Relaxed crystal structures

CaZnSn (F-43m), relaxed in r2SCAN:
{"group": "F-43m", "cell": {"a": 6.662}, "sites": [["Zn", "4a", 0, 0, 0], ["Ca", "4c", 0.25, 0.25, 0.25], ["Sn", "4d", 0.75, 0.75, 0.75]]}

YbZnSn (P63mc), relaxed in r2SCAN:
{"group": "P6_3mc", "cell": {"a": 4.626, "c": 7.366}, "sites": [["Yb", "2a", 0, 0, 0.25], ["Zn", "2b", "1/3", "2/3", 0.0622], ["Sn", "2b", "1/3", "2/3", 0.475]]}

LaZnSn (P63mc), relaxed in r2SCAN:
{"group": "P6_3mc", "cell": {"a": 4.503, "c": 9.026}, "sites": [["La", "2a", 0, 0, 0.25], ["Zn", "2b", "1/3", "2/3", 0.0188], ["Sn", "2b", "1/3", "2/3", 0.4955]]}

SrZnSn (P63/mmc), relaxed in r2SCAN:
{"group": "P6_3/mmc", "cell": {"a": 4.609, "c": 9.204}, "sites": [["Sr", "2a", 0, 0, 0], ["Zn", "2c", "1/3", "2/3", 0.25], ["Sn", "2d", "1/3", "2/3", 0.75]]}

LaZnSn (P-6m2), relaxed in r2SCAN:
{"group": "P-6m2", "cell": {"a": 4.524, "c": 8.941}, "sites": [["La", "1a", 0, 0, 0], ["La", "1b", 0, 0, 0.5], ["Zn", "2h", "1/3", "2/3", 0.2023], ["Sn", "2i", "2/3", "1/3", 0.2613]]}

LaZnSn (P63/mmc), relaxed in r2SCAN:
{"group": "P6_3/mmc", "cell": {"a": 4.507, "c": 9.003}, "sites": [["La", "2a", 0, 0, 0], ["Zn", "2c", "1/3", "2/3", 0.25], ["Sn", "2d", "1/3", "2/3", 0.75]]}

YZnSn (P-6m2), relaxed in r2SCAN:
{"group": "P-6m2", "cell": {"a": 4.404, "c": 8.383}, "sites": [["Y", "1a", 0, 0, 0], ["Y", "1b", 0, 0, 0.5], ["Zn", "2h", "1/3", "2/3", 0.1887], ["Sn", "2i", "2/3", "1/3", 0.264]]}

BaZnSn (P63/mmc), relaxed in r2SCAN:
{"group": "P6_3/mmc", "cell": {"a": 4.692, "c": 9.975}, "sites": [["Ba", "2a", 0, 0, 0], ["Zn", "2c", "1/3", "2/3", 0.25], ["Sn", "2d", "1/3", "2/3", 0.75]]}

CeZnSn (P-6m2), relaxed in r2SCAN:
{"group": "P-6m2", "cell": {"a": 4.508, "c": 8.743}, "sites": [["Ce", "1a", 0, 0, 0], ["Ce", "1b", 0, 0, 0.5], ["Zn", "2h", "1/3", "2/3", 0.1939], ["Sn", "2i", "2/3", "1/3", 0.2605]]}
